Relaxed structures from a DFT study of F on N's site next to interstitial H in GaN (P63mc)

They can include metastable forms and reference structures, such as a clean host or a free molecule. Learned potentials proposed many of the starting structures, and made any amorphous part.

A periodic cell (FGa78HN77, charge +3), relaxed in HSE06:
157
Lattice="11.1469 -2.7582 5.178 -1.5924 -8.2745 10.356 6.3697 -5.5163 -10.356" pbc="T T T"
N 7.964 -6.435 -8.393
Ga 6.366 -7.355 -7.772
N 6.367 -7.355 -5.817
N 9.562 -7.364 -5.82
N 12.746 -7.359 -5.812
N 4.77 -4.598 -5.819
Ga 6.371 -9.187 -5.18
Ga 7.966 -6.466 -5.224
Ga 4.778 -6.439 -5.183
Ga 11.152 -6.447 -5.199
N 6.371 -9.193 -3.226
N 9.554 -9.202 -3.227
N 12.74 -9.195 -3.226
N 15.923 -9.195 -3.226
N 4.78 -6.434 -3.226
N 7.969 -6.448 -3.224
N 11.149 -6.441 -3.238
N 3.184 -3.678 -3.222
N 6.353 -3.664 -3.232
Ga 7.957 -4.59 -2.949
Ga 4.774 -10.105 -2.589
Ga 7.959 -10.117 -2.592
Ga 11.153 -10.119 -2.596
Ga 14.333 -10.114 -2.59
Ga 6.358 -7.362 -2.604
Ga 9.57 -7.378 -2.615
Ga 12.746 -7.362 -2.598
Ga 15.921 -7.36 -2.598
Ga 4.768 -4.608 -2.6
H 10.022 -5.232 -1.056
N 10.864 -4.734 -0.736
N 6.367 -12.874 -0.631
N 4.77 -10.121 -0.639
N 7.957 -10.116 -0.638
N 11.157 -10.115 -0.643
N 14.339 -10.114 -0.639
N 3.19 -7.352 -0.637
N 6.36 -7.355 -0.645
N 9.563 -7.365 -0.642
N 12.751 -7.366 -0.638
N 4.774 -4.603 -0.644
F 7.946 -4.565 -0.587
N 3.184 -1.838 -0.632
Ga 4.776 -11.955 0.014
Ga 7.957 -11.955 0.006
Ga 11.15 -11.95 -0.001
Ga 14.332 -11.945 0
Ga 3.185 -9.192 -0.003
Ga 6.35 -9.23 -0.002
Ga 9.565 -9.248 -0.001
Ga 12.755 -9.216 0.001
Ga 14.336 -6.451 0.007
Ga 4.763 -6.442 0.015
Ga 3.151 -3.676 0.008
Ga 1.589 -0.916 0.014
Ga 7.954 -6.705 0.096
Ga 11.189 -6.557 0.077
Ga 6.157 -3.554 0.08
N 6.372 -9.186 1.946
N 9.557 -9.189 1.945
N 9.559 -14.712 1.95
N 4.779 -11.951 1.965
N 7.962 -11.951 1.961
N 14.334 -11.951 1.95
N 11.148 -11.949 1.95
N 3.189 -9.19 1.951
N 12.743 -9.194 1.951
N 1.595 -6.432 1.955
N 4.779 -6.434 1.957
N 7.966 -6.437 1.961
N 11.153 -6.443 1.98
N 3.19 -3.679 1.951
N 6.37 -3.676 1.954
N 9.556 -3.665 1.985
Ga 6.369 -12.872 2.59
Ga 9.561 -12.868 2.581
Ga 12.742 -12.86 2.589
Ga 4.779 -10.109 2.578
Ga 7.963 -10.107 2.579
Ga 11.152 -10.113 2.587
Ga 14.332 -10.117 2.588
Ga 3.181 -7.355 2.588
Ga 6.347 -7.363 2.612
Ga 9.565 -7.372 2.624
Ga 12.755 -7.372 2.609
Ga 1.59 -4.593 2.586
Ga 4.761 -4.607 2.61
Ga 7.951 -4.598 2.6
Ga 11.155 -4.614 2.622
Ga 3.188 -1.841 2.582
Ga 6.373 -1.818 2.608
N 9.566 -12.873 4.542
N 12.746 -12.872 4.54
N 1.595 -10.125 4.531
N 4.782 -10.105 4.534
N 7.967 -10.096 4.531
N 11.149 -10.107 4.539
N 3.179 -7.354 4.542
N 6.369 -7.352 4.547
N 12.735 -7.359 4.548
N 1.591 -4.591 4.539
N 4.781 -4.599 4.547
N 7.963 -4.598 4.532
N 11.149 -4.596 4.549
N 14.331 -15.628 4.562
N 6.369 -12.871 4.57
N 9.553 -7.351 4.553
Ga 4.751 -11.937 5.13
Ga 7.984 -11.928 5.111
Ga 12.737 -14.706 5.185
Ga 11.165 -11.943 5.151
Ga 3.215 -9.184 5.177
Ga 6.376 -9.187 5.174
Ga 9.562 -9.189 5.177
Ga 12.741 -9.198 5.181
Ga 1.61 -6.408 5.178
Ga 4.777 -6.435 5.184
Ga 7.96 -6.433 5.186
Ga 11.145 -6.436 5.189
Ga 3.188 -3.684 5.175
Ga 6.372 -3.68 5.183
Ga 9.552 -3.679 5.186
N 12.737 -14.708 7.135
N 7.972 -11.932 7.106
N 11.167 -11.938 7.123
N 3.177 -9.194 7.128
N 6.367 -9.191 7.13
N 9.555 -9.191 7.132
N 1.583 -6.441 7.126
N 4.773 -6.439 7.131
N 7.96 -6.434 7.131
N 11.148 -6.434 7.132
Ga 9.59 -12.862 7.622
Ga 12.755 -12.874 7.745
Ga 7.962 -10.087 7.744
Ga 11.151 -10.098 7.747
Ga 1.604 -10.126 7.783
Ga 4.777 -10.093 7.755
Ga -0.007 -7.336 7.787
Ga 3.182 -7.349 7.765
Ga 6.369 -7.345 7.764
Ga 9.554 -7.344 7.76
N 4.781 -10.102 9.713
N 7.955 -10.074 9.707
N 11.13 -10.113 9.712
N 3.183 -7.344 9.717
N 6.37 -7.349 9.717
N 9.557 -7.341 9.714
Ga 11.359 -11.841 10.426
Ga 3.163 -9.16 10.359
Ga 6.356 -9.158 10.372
Ga 9.568 -9.141 10.366
Ga 8.121 -11.744 10.497
N 11.134 -11.957 12.302
N 6.371 -9.192 12.313
N 9.549 -9.195 12.309
Ga 7.957 -10.073 12.992

A periodic cell (FGa78HN77, charge +1), relaxed in HSE06:
157
Lattice="11.1469 -2.7582 5.178 -1.5924 -8.2745 10.356 6.3697 -5.5163 -10.356" pbc="T T T"
N 7.958 -6.434 -8.396
Ga 6.361 -7.358 -7.774
N 6.363 -7.362 -5.82
N 9.56 -7.359 -5.821
N 12.74 -7.357 -5.818
N 4.757 -4.609 -5.845
Ga 6.365 -9.198 -5.176
Ga 7.961 -6.46 -5.217
Ga 4.776 -6.438 -5.186
Ga 11.148 -6.437 -5.183
N 6.298 -3.636 -3.326
N 6.372 -9.176 -3.219
N 9.556 -9.196 -3.231
N 12.74 -9.196 -3.228
N 15.918 -9.2 -3.234
N 4.783 -6.428 -3.226
N 7.967 -6.432 -3.237
N 11.148 -6.438 -3.231
N 3.165 -3.668 -3.236
Ga 7.909 -4.56 -2.937
Ga 4.781 -10.102 -2.591
Ga 7.962 -10.106 -2.591
Ga 11.152 -10.117 -2.593
Ga 14.33 -10.118 -2.59
Ga 9.567 -7.363 -2.596
Ga 12.741 -7.36 -2.592
Ga 15.911 -7.36 -2.614
Ga 6.374 -7.338 -2.586
Ga 4.752 -4.586 -2.619
F 7.506 -4.205 -1.073
N 4.715 -4.585 -0.656
N 11.225 -4.612 -0.651
N 6.363 -12.864 -0.634
N 4.787 -10.094 -0.637
N 7.961 -10.103 -0.637
N 11.173 -10.141 -0.642
N 14.338 -10.123 -0.637
N 9.609 -7.429 -0.65
N 12.748 -7.367 -0.641
N 3.201 -7.343 -0.638
N 6.419 -7.297 -0.624
N 3.169 -1.829 -0.637
Ga 11.16 -11.968 -0.004
Ga 14.332 -11.959 0
Ga 4.779 -11.937 0.004
Ga 7.947 -11.936 0.001
Ga 3.186 -9.184 -0.007
Ga 6.376 -9.179 -0.003
Ga 9.587 -9.249 0
Ga 12.75 -9.203 -0.002
Ga 11.166 -6.452 -0.001
Ga 4.786 -6.42 0.007
Ga 14.329 -6.436 -0.013
Ga 3.121 -3.669 -0.004
Ga 6.106 -3.516 0.044
Ga 1.58 -0.908 0.007
Ga 8.062 -6.597 0.111
H 8.831 -5.122 0.065
N 9.552 -14.711 1.949
N 11.15 -11.958 1.948
N 3.181 -9.185 1.942
N 6.372 -9.189 1.945
N 3.182 -3.678 1.948
N 6.377 -3.682 1.925
N 7.96 -11.95 1.957
N 4.774 -11.948 1.957
N 14.334 -11.948 1.953
N 9.563 -9.203 1.953
N 12.742 -9.196 1.951
N 7.955 -6.477 2.026
N 1.588 -6.433 1.95
N 4.779 -6.434 1.954
N 11.137 -6.435 1.953
N 9.578 -3.656 2.016
Ga 6.367 -12.869 2.586
Ga 9.558 -12.869 2.582
Ga 12.743 -12.868 2.586
Ga 4.774 -10.1 2.567
Ga 7.964 -10.108 2.583
Ga 11.154 -10.121 2.59
Ga 14.335 -10.11 2.586
Ga 3.178 -7.351 2.585
Ga 6.349 -7.369 2.621
Ga 9.573 -7.377 2.625
Ga 12.73 -7.358 2.582
Ga 1.587 -4.598 2.594
Ga 4.768 -4.605 2.597
Ga 7.977 -4.61 2.584
Ga 11.169 -4.606 2.619
Ga 3.183 -1.839 2.583
Ga 6.373 -1.826 2.596
N 9.564 -12.875 4.534
N 12.745 -12.867 4.536
N 1.619 -10.115 4.531
N 4.78 -10.087 4.514
N 7.966 -10.105 4.536
N 11.15 -10.114 4.543
N 12.711 -7.359 4.535
N 3.181 -7.343 4.537
N 1.59 -4.592 4.543
N 4.78 -4.595 4.539
N 7.957 -4.597 4.532
N 14.333 -15.617 4.559
N 6.365 -12.868 4.555
N 6.361 -7.359 4.563
N 9.552 -7.362 4.564
N 11.146 -4.6 4.559
Ga 4.731 -11.925 5.091
Ga 7.985 -11.941 5.136
Ga 12.736 -14.702 5.178
Ga 11.155 -11.951 5.173
Ga 3.192 -9.179 5.168
Ga 6.372 -9.198 5.182
Ga 9.558 -9.2 5.19
Ga 12.741 -9.195 5.176
Ga 1.59 -6.428 5.178
Ga 4.772 -6.434 5.184
Ga 7.956 -6.436 5.18
Ga 11.134 -6.439 5.193
Ga 3.185 -3.681 5.175
Ga 6.371 -3.678 5.179
Ga 9.549 -3.675 5.173
N 12.731 -14.706 7.124
N 7.968 -11.955 7.112
N 11.147 -11.951 7.124
N 3.171 -9.176 7.121
N 6.369 -9.207 7.138
N 9.545 -9.206 7.144
N 1.584 -6.426 7.129
N 4.776 -6.438 7.133
N 7.959 -6.44 7.133
N 11.142 -6.44 7.14
Ga 4.755 -10.095 7.744
Ga 9.567 -12.879 7.756
Ga 12.743 -12.869 7.757
Ga 1.588 -10.106 7.763
Ga 7.956 -10.126 7.777
Ga 11.147 -10.115 7.767
Ga 6.369 -7.36 7.766
Ga 9.549 -7.361 7.77
Ga -0.002 -7.349 7.769
Ga 3.176 -7.34 7.762
N 7.95 -10.18 9.738
N 11.148 -10.113 9.721
N 4.728 -10.044 9.706
N 6.38 -7.379 9.719
N 9.55 -7.37 9.724
N 3.17 -7.322 9.716
Ga 11.198 -11.948 10.355
Ga 6.366 -9.21 10.363
Ga 9.555 -9.201 10.361
Ga 3.14 -9.136 10.354
Ga 8.138 -11.96 10.459
N 11.146 -11.946 12.308
N 6.371 -9.197 12.311
N 9.554 -9.185 12.312
Ga 7.967 -10.089 12.973

A periodic cell (FGa78HN77, charge +3), relaxed in DD-r2SCAN (18.4% exact exchange):
157
Lattice="11.0986 -2.7462 5.1569 -1.5855 -8.2385 10.3138 6.342 -5.4924 -10.3138" pbc="T T T"
N 7.928 -6.409 -8.36
Ga 6.337 -7.326 -7.74
N 6.339 -7.326 -5.793
N 9.518 -7.334 -5.796
N 12.689 -7.329 -5.79
N 4.749 -4.581 -5.796
Ga 6.342 -9.151 -5.16
Ga 4.756 -6.413 -5.163
Ga 7.93 -6.439 -5.201
Ga 11.102 -6.422 -5.178
N 6.342 -9.156 -3.214
N 9.511 -9.164 -3.215
N 12.683 -9.157 -3.213
N 15.852 -9.158 -3.213
N 4.758 -6.409 -3.214
N 7.933 -6.422 -3.209
N 11.1 -6.413 -3.224
N 3.169 -3.665 -3.211
N 6.325 -3.651 -3.217
Ga 7.922 -4.572 -2.928
Ga 4.752 -10.065 -2.58
Ga 7.923 -10.076 -2.583
Ga 11.103 -10.077 -2.586
Ga 14.269 -10.072 -2.58
Ga 6.328 -7.333 -2.594
Ga 9.527 -7.348 -2.605
Ga 12.69 -7.333 -2.588
Ga 15.852 -7.33 -2.588
Ga 4.745 -4.59 -2.591
H 10.011 -5.201 -1.05
N 10.844 -4.7 -0.723
N 6.338 -12.821 -0.631
N 4.749 -10.078 -0.638
N 7.921 -10.073 -0.637
N 11.107 -10.072 -0.641
N 14.276 -10.073 -0.638
N 3.174 -7.323 -0.636
N 6.333 -7.323 -0.644
N 9.523 -7.329 -0.64
N 12.695 -7.337 -0.637
N 4.753 -4.585 -0.643
F 7.921 -4.548 -0.59
N 3.168 -1.832 -0.632
Ga 4.755 -11.905 0.013
Ga 7.921 -11.905 0.005
Ga 11.099 -11.9 -0.002
Ga 14.269 -11.896 -0.002
Ga 6.322 -9.19 -0.003
Ga 9.522 -9.207 -0.003
Ga 12.698 -9.179 0
Ga 4.741 -6.416 0.014
Ga 14.274 -6.425 0.005
Ga 3.136 -3.662 0.006
Ga 1.58 -0.914 0.014
Ga 7.919 -6.67 0.092
Ga 11.143 -6.533 0.079
Ga 6.132 -3.542 0.077
N 9.516 -14.65 1.941
N 11.098 -11.899 1.941
N 14.27 -11.902 1.941
N 3.174 -9.153 1.941
N 12.686 -9.157 1.942
N 6.343 -9.148 1.936
N 9.514 -9.15 1.936
N 1.586 -6.406 1.945
N 4.756 -6.408 1.947
N 3.175 -3.665 1.942
N 6.342 -3.663 1.943
N 4.757 -11.902 1.955
N 7.925 -11.901 1.952
N 7.929 -6.409 1.95
N 11.103 -6.417 1.973
N 9.511 -3.653 1.976
Ga 6.341 -12.818 2.579
Ga 9.517 -12.815 2.57
Ga 12.685 -12.806 2.577
Ga 4.757 -10.067 2.567
Ga 7.927 -10.066 2.568
Ga 11.101 -10.071 2.575
Ga 14.268 -10.076 2.577
Ga 3.165 -7.325 2.576
Ga 6.319 -7.333 2.6
Ga 9.521 -7.341 2.612
Ga 12.699 -7.343 2.598
Ga 1.582 -4.575 2.575
Ga 4.739 -4.59 2.598
Ga 7.915 -4.581 2.59
Ga 11.104 -4.596 2.611
Ga 3.172 -1.835 2.572
Ga 6.344 -1.813 2.596
N 14.268 -15.562 4.542
N 9.523 -12.82 4.523
N 12.689 -12.819 4.519
N 1.583 -10.084 4.511
N 4.758 -10.063 4.515
N 7.93 -10.054 4.512
N 11.099 -10.064 4.518
N 3.163 -7.325 4.521
N 6.339 -7.322 4.527
N 9.51 -7.321 4.533
N 12.679 -7.329 4.529
N 1.581 -4.576 4.519
N 4.758 -4.581 4.527
N 7.927 -4.58 4.513
N 11.099 -4.578 4.53
N 6.34 -12.817 4.55
Ga 4.73 -11.888 5.11
Ga 7.947 -11.879 5.092
Ga 11.116 -11.893 5.127
Ga 12.681 -14.644 5.163
Ga 14.268 -11.901 5.153
Ga 9.518 -9.151 5.155
Ga 12.685 -9.16 5.159
Ga 3.194 -9.147 5.154
Ga 6.345 -9.149 5.152
Ga 1.598 -6.388 5.156
Ga 4.753 -6.41 5.161
Ga 7.923 -6.407 5.164
Ga 11.095 -6.41 5.167
Ga 3.172 -3.671 5.153
Ga 6.342 -3.666 5.161
Ga 9.509 -3.665 5.165
N 12.68 -14.647 7.104
N 7.937 -11.884 7.081
N 11.12 -11.887 7.09
N 3.16 -9.157 7.097
N 6.337 -9.153 7.099
N 9.512 -9.153 7.101
N 1.573 -6.416 7.095
N 4.75 -6.413 7.1
N 7.924 -6.408 7.101
N 11.099 -6.408 7.102
Ga 9.552 -12.805 7.586
Ga 12.699 -12.821 7.713
Ga 1.592 -10.083 7.748
Ga 4.753 -10.051 7.722
Ga 11.101 -10.056 7.715
Ga 7.925 -10.045 7.712
Ga 3.165 -7.319 7.732
Ga 6.339 -7.315 7.731
Ga 9.511 -7.314 7.728
Ga -0.009 -7.31 7.751
N 4.759 -10.061 9.672
N 11.077 -10.076 9.671
N 7.916 -10.033 9.666
N 3.168 -7.315 9.676
N 6.34 -7.318 9.676
N 9.514 -7.313 9.673
Ga 3.148 -9.123 10.316
Ga 6.326 -9.119 10.329
Ga 9.524 -9.105 10.321
Ga 11.284 -11.807 10.372
Ga 8.078 -11.696 10.453
N 11.081 -11.909 12.247
N 6.341 -9.154 12.261
N 9.505 -9.158 12.256
Ga 7.921 -10.032 12.938

A periodic cell (FGa78HN77, charge +1), relaxed in DD-r2SCAN (18.4% exact exchange):
157
Lattice="11.0986 -2.7462 5.1569 -1.5855 -8.2385 10.3138 6.342 -5.4924 -10.3138" pbc="T T T"
N 7.924 -6.408 -8.361
Ga 6.334 -7.327 -7.739
N 6.337 -7.331 -5.793
N 9.518 -7.329 -5.795
N 12.685 -7.327 -5.794
N 4.737 -4.59 -5.819
Ga 6.338 -9.159 -5.153
Ga 4.756 -6.412 -5.163
Ga 7.927 -6.432 -5.191
Ga 11.1 -6.412 -5.16
N 6.27 -3.622 -3.31
N 9.515 -9.157 -3.216
N 12.685 -9.158 -3.214
N 15.85 -9.162 -3.219
N 6.345 -9.137 -3.204
N 4.762 -6.402 -3.212
N 7.933 -6.403 -3.216
N 11.099 -6.412 -3.216
N 3.151 -3.654 -3.221
Ga 7.877 -4.537 -2.918
Ga 4.761 -10.06 -2.579
Ga 7.928 -10.064 -2.578
Ga 11.103 -10.074 -2.58
Ga 14.269 -10.076 -2.577
Ga 6.347 -7.308 -2.573
Ga 9.526 -7.333 -2.582
Ga 12.687 -7.33 -2.58
Ga 15.842 -7.33 -2.601
Ga 4.732 -4.568 -2.608
F 7.507 -4.12 -1.073
N 4.704 -4.566 -0.653
N 6.335 -12.81 -0.63
N 4.767 -10.051 -0.633
N 7.927 -10.06 -0.632
N 11.126 -10.099 -0.638
N 14.277 -10.081 -0.633
N 9.569 -7.402 -0.644
N 3.189 -7.312 -0.634
N 6.393 -7.265 -0.619
N 12.694 -7.337 -0.637
N 11.169 -4.595 -0.647
N 3.155 -1.822 -0.633
Ga 4.758 -11.887 0.006
Ga 7.912 -11.885 0.004
Ga 11.111 -11.918 -0.002
Ga 14.27 -11.908 0.002
Ga 9.546 -9.212 0.003
Ga 12.695 -9.165 -0.001
Ga 3.173 -9.145 -0.005
Ga 6.349 -9.14 -0.001
Ga 4.768 -6.394 0.009
Ga 11.118 -6.428 0.001
Ga 14.267 -6.41 -0.011
Ga 3.112 -3.654 -0.002
Ga 6.088 -3.499 0.044
Ga 1.573 -0.906 0.008
Ga 8.03 -6.571 0.114
H 8.776 -5.109 0.058
N 9.51 -14.649 1.943
N 11.102 -11.908 1.942
N 14.272 -11.898 1.946
N 6.344 -9.151 1.939
N 9.522 -9.167 1.947
N 12.687 -9.158 1.945
N 3.168 -9.147 1.935
N 1.582 -6.406 1.944
N 4.759 -6.408 1.948
N 11.088 -6.409 1.946
N 3.17 -3.664 1.941
N 6.352 -3.668 1.917
N 4.753 -11.898 1.95
N 7.925 -11.901 1.951
N 7.922 -6.454 2.022
N 9.534 -3.644 2.004
Ga 6.339 -12.815 2.578
Ga 9.517 -12.815 2.574
Ga 12.688 -12.814 2.577
Ga 4.753 -10.059 2.559
Ga 7.929 -10.066 2.575
Ga 11.107 -10.08 2.582
Ga 14.273 -10.068 2.578
Ga 3.165 -7.32 2.577
Ga 6.322 -7.34 2.614
Ga 9.532 -7.349 2.617
Ga 12.676 -7.328 2.573
Ga 1.581 -4.58 2.585
Ga 4.749 -4.587 2.588
Ga 7.942 -4.595 2.576
Ga 11.119 -4.589 2.608
Ga 3.169 -1.833 2.576
Ga 6.346 -1.82 2.587
N 14.271 -15.552 4.54
N 6.337 -12.813 4.538
N 9.523 -12.821 4.517
N 12.69 -12.813 4.519
N 1.609 -10.073 4.514
N 7.931 -10.063 4.52
N 11.103 -10.072 4.526
N 4.759 -10.045 4.497
N 3.167 -7.313 4.52
N 6.333 -7.329 4.547
N 9.512 -7.332 4.548
N 12.659 -7.328 4.518
N 1.584 -4.574 4.526
N 4.76 -4.577 4.521
N 7.923 -4.579 4.516
N 11.097 -4.582 4.541
Ga 4.711 -11.875 5.073
Ga 7.951 -11.89 5.117
Ga 3.177 -9.141 5.149
Ga 12.681 -14.64 5.158
Ga 11.107 -11.901 5.155
Ga 6.344 -9.16 5.164
Ga 9.518 -9.162 5.172
Ga 12.687 -9.157 5.157
Ga 1.583 -6.402 5.158
Ga 4.751 -6.408 5.165
Ga 7.922 -6.411 5.162
Ga 11.087 -6.412 5.174
Ga 3.172 -3.667 5.156
Ga 6.344 -3.664 5.16
Ga 9.507 -3.661 5.154
N 12.676 -14.644 7.096
N 7.936 -11.903 7.083
N 11.099 -11.901 7.097
N 6.341 -9.169 7.111
N 9.504 -9.167 7.117
N 3.156 -9.137 7.093
N 1.577 -6.399 7.101
N 4.755 -6.412 7.105
N 7.925 -6.414 7.105
N 11.095 -6.414 7.112
Ga 9.525 -12.825 7.726
Ga 12.687 -12.815 7.728
Ga 1.581 -10.063 7.733
Ga 4.734 -10.051 7.716
Ga 7.922 -10.083 7.748
Ga 11.099 -10.073 7.738
Ga -0.002 -7.319 7.739
Ga 3.161 -7.31 7.733
Ga 6.341 -7.33 7.736
Ga 9.508 -7.33 7.74
N 7.915 -10.135 9.7
N 11.099 -10.072 9.683
N 4.704 -9.995 9.669
N 3.155 -7.29 9.678
N 6.353 -7.347 9.681
N 9.51 -7.339 9.686
Ga 11.146 -11.899 10.314
Ga 6.338 -9.17 10.321
Ga 9.513 -9.163 10.32
Ga 3.124 -9.095 10.314
Ga 8.092 -11.912 10.412
N 11.096 -11.897 12.259
N 6.344 -9.158 12.261
N 9.512 -9.148 12.263
Ga 7.932 -10.048 12.92

A periodic cell (FGa78HN77, charge +3), relaxed in r2SCAN:
157
Lattice="11.1433 -2.7573 5.1844 -1.5919 -8.2718 10.3687 6.3676 -5.5145 -10.3687" pbc="T T T"
N 7.959 -6.435 -8.407
Ga 6.363 -7.355 -7.781
N 6.364 -7.355 -5.826
N 9.556 -7.363 -5.829
N 12.74 -7.359 -5.822
N 4.768 -4.599 -5.828
Ga 6.368 -9.187 -5.186
Ga 7.962 -6.463 -5.228
Ga 4.775 -6.439 -5.189
Ga 11.146 -6.447 -5.205
N 6.368 -9.193 -3.232
N 9.549 -9.201 -3.233
N 12.735 -9.194 -3.232
N 15.916 -9.195 -3.232
N 4.777 -6.435 -3.232
N 7.965 -6.448 -3.228
N 11.145 -6.44 -3.243
N 3.182 -3.68 -3.228
N 6.35 -3.665 -3.236
Ga 7.953 -4.591 -2.932
Ga 4.772 -10.104 -2.592
Ga 7.955 -10.116 -2.595
Ga 11.148 -10.118 -2.599
Ga 14.327 -10.112 -2.593
Ga 6.354 -7.362 -2.607
Ga 9.566 -7.378 -2.617
Ga 12.741 -7.362 -2.601
Ga 15.916 -7.359 -2.601
Ga 4.765 -4.609 -2.603
H 10.031 -5.225 -1.057
N 10.873 -4.727 -0.733
N 6.363 -12.872 -0.635
N 4.768 -10.119 -0.642
N 7.953 -10.115 -0.641
N 11.152 -10.113 -0.646
N 14.334 -10.113 -0.642
N 3.187 -7.352 -0.64
N 6.357 -7.354 -0.648
N 9.561 -7.364 -0.644
N 12.747 -7.367 -0.642
N 4.771 -4.604 -0.647
F 7.946 -4.567 -0.602
N 3.181 -1.84 -0.636
Ga 4.774 -11.953 0.014
Ga 7.953 -11.954 0.006
Ga 11.144 -11.948 0
Ga 14.326 -11.943 0
Ga 6.348 -9.228 -0.001
Ga 9.56 -9.246 -0.001
Ga 12.749 -9.216 0.002
Ga 14.331 -6.452 0.007
Ga 4.761 -6.442 0.015
Ga 3.149 -3.676 0.008
Ga 1.587 -0.918 0.013
Ga 7.951 -6.7 0.093
Ga 11.187 -6.558 0.079
Ga 6.156 -3.556 0.078
N 6.368 -9.186 1.946
N 9.552 -9.188 1.946
N 9.554 -14.709 1.95
N 4.776 -11.95 1.964
N 7.957 -11.95 1.96
N 11.143 -11.948 1.951
N 14.328 -11.949 1.95
N 3.187 -9.19 1.951
N 12.737 -9.194 1.952
N 1.593 -6.432 1.955
N 4.775 -6.434 1.957
N 7.962 -6.436 1.96
N 11.148 -6.444 1.982
N 3.187 -3.68 1.952
N 6.367 -3.677 1.954
N 9.55 -3.667 1.986
Ga 6.366 -12.87 2.592
Ga 9.556 -12.866 2.585
Ga 12.736 -12.857 2.592
Ga 4.776 -10.109 2.582
Ga 7.959 -10.107 2.583
Ga 11.146 -10.112 2.59
Ga 14.326 -10.116 2.592
Ga 3.178 -7.355 2.591
Ga 6.344 -7.363 2.615
Ga 9.56 -7.372 2.626
Ga 12.75 -7.373 2.613
Ga 1.588 -4.594 2.59
Ga 4.758 -4.608 2.613
Ga 7.947 -4.599 2.602
Ga 11.149 -4.616 2.625
Ga 3.184 -1.842 2.586
Ga 6.37 -1.82 2.61
N 9.561 -12.871 4.546
N 12.741 -12.87 4.543
N 1.591 -10.125 4.534
N 4.778 -10.104 4.538
N 7.962 -10.095 4.535
N 11.144 -10.105 4.542
N 3.177 -7.355 4.545
N 1.588 -4.594 4.542
N 4.777 -4.599 4.55
N 7.959 -4.598 4.535
N 14.325 -15.625 4.565
N 6.366 -12.869 4.569
N 6.365 -7.352 4.55
N 9.549 -7.351 4.556
N 12.73 -7.359 4.552
N 11.144 -4.597 4.552
Ga 4.75 -11.937 5.139
Ga 7.977 -11.928 5.12
Ga 12.732 -14.703 5.191
Ga 11.16 -11.941 5.156
Ga 14.326 -11.949 5.182
Ga 3.21 -9.184 5.183
Ga 6.371 -9.187 5.181
Ga 9.556 -9.189 5.183
Ga 12.736 -9.197 5.187
Ga 1.607 -6.411 5.185
Ga 4.774 -6.435 5.19
Ga 7.955 -6.433 5.192
Ga 11.14 -6.436 5.195
Ga 3.185 -3.685 5.181
Ga 6.368 -3.681 5.189
Ga 9.547 -3.68 5.192
N 12.732 -14.706 7.141
N 7.969 -11.931 7.116
N 11.164 -11.935 7.127
N 3.174 -9.194 7.135
N 6.363 -9.19 7.136
N 9.551 -9.19 7.138
N 1.581 -6.441 7.133
N 4.769 -6.439 7.137
N 7.956 -6.434 7.137
N 11.143 -6.434 7.139
Ga 9.589 -12.858 7.63
Ga 12.75 -12.872 7.755
Ga 1.601 -10.124 7.791
Ga 4.774 -10.091 7.765
Ga 7.957 -10.086 7.753
Ga 11.146 -10.097 7.756
Ga -0.008 -7.337 7.795
Ga 3.179 -7.349 7.775
Ga 6.365 -7.344 7.774
Ga 9.55 -7.344 7.77
N 4.779 -10.1 9.722
N 7.949 -10.071 9.716
N 11.123 -10.113 9.721
N 3.181 -7.344 9.726
N 6.366 -7.347 9.726
N 9.553 -7.341 9.723
Ga 11.341 -11.847 10.433
Ga 3.16 -9.16 10.372
Ga 6.352 -9.156 10.385
Ga 9.563 -9.14 10.378
Ga 8.116 -11.74 10.51
N 11.128 -11.956 12.314
N 6.367 -9.19 12.326
N 9.544 -9.194 12.322
Ga 7.953 -10.071 13.008
